Relaxed point defects in PaPt2In (Amm2)

Each is one defect in a periodic cell, named by the atoms that it adds and removes. Nearby atoms may have rearranged, and its site needn't be the most stable one. Unless it was free, the lattice is the bulk crystal's, which may come from another functional.

One interstitial He atom (HeIn12Pa12Pt24), relaxed in r2SCAN with the lattice free:
49
Lattice="-0.0001 0 -10.1945 0 11.1614 0 8.755 -5.5807 5.0973" pbc="T T T"
In 2.187 5.592 -7.965
In 2.187 9.29 -7.965
In 2.065 1.86 -7.915
Pt 4.387 -0.149 -7.408
Pt 4.387 3.869 -7.408
Pt 0.032 7.441 -7.448
Pt 4.387 7.441 -7.421
Pt 6.58 -3.72 -5.605
Pt 2.19 0.006 -5.625
Pt 6.584 0.006 -5.625
Pt 2.19 3.715 -5.625
Pt 6.584 3.715 -5.625
Pt 2.194 7.441 -5.604
Pa 4.387 1.86 -5.162
Pa 4.387 -1.872 -5.083
Pa 0.019 5.573 -5.106
Pa 4.387 5.592 -5.083
Pa 0.019 9.309 -5.106
In 6.59 -3.72 -2.851
In 2.213 0.029 -2.857
In 6.562 0.029 -2.857
In 2.213 3.692 -2.857
In 6.562 3.692 -2.857
In 2.185 7.441 -2.851
Pt 4.387 -1.898 -2.347
Pt 8.745 -1.814 -2.344
Pt 4.387 1.86 -2.314
Pt 0.029 5.535 -2.344
Pt 8.745 5.535 -2.344
Pt 4.387 5.618 -2.347
Pt 0.029 9.347 -2.344
Pt 6.575 -1.866 -0.542
Pt 2.144 1.86 -0.518
Pt 6.631 1.86 -0.518
Pt 2.2 5.586 -0.542
Pt 6.575 5.586 -0.542
Pt 2.2 9.296 -0.542
Pa 8.75 -3.72 -0.013
Pa 4.387 -0.05 -0.03
Pa 0 3.728 -0.009
Pa 4.387 3.771 -0.03
Pa 0.025 7.441 -0.013
Pa 4.387 7.441 0.002
Pa 0 11.154 -0.009
He 4.387 1.86 1.145
In 6.587 -1.872 2.229
In 6.587 5.592 2.229
In 6.71 1.86 2.28
Pt 8.743 -3.72 2.747
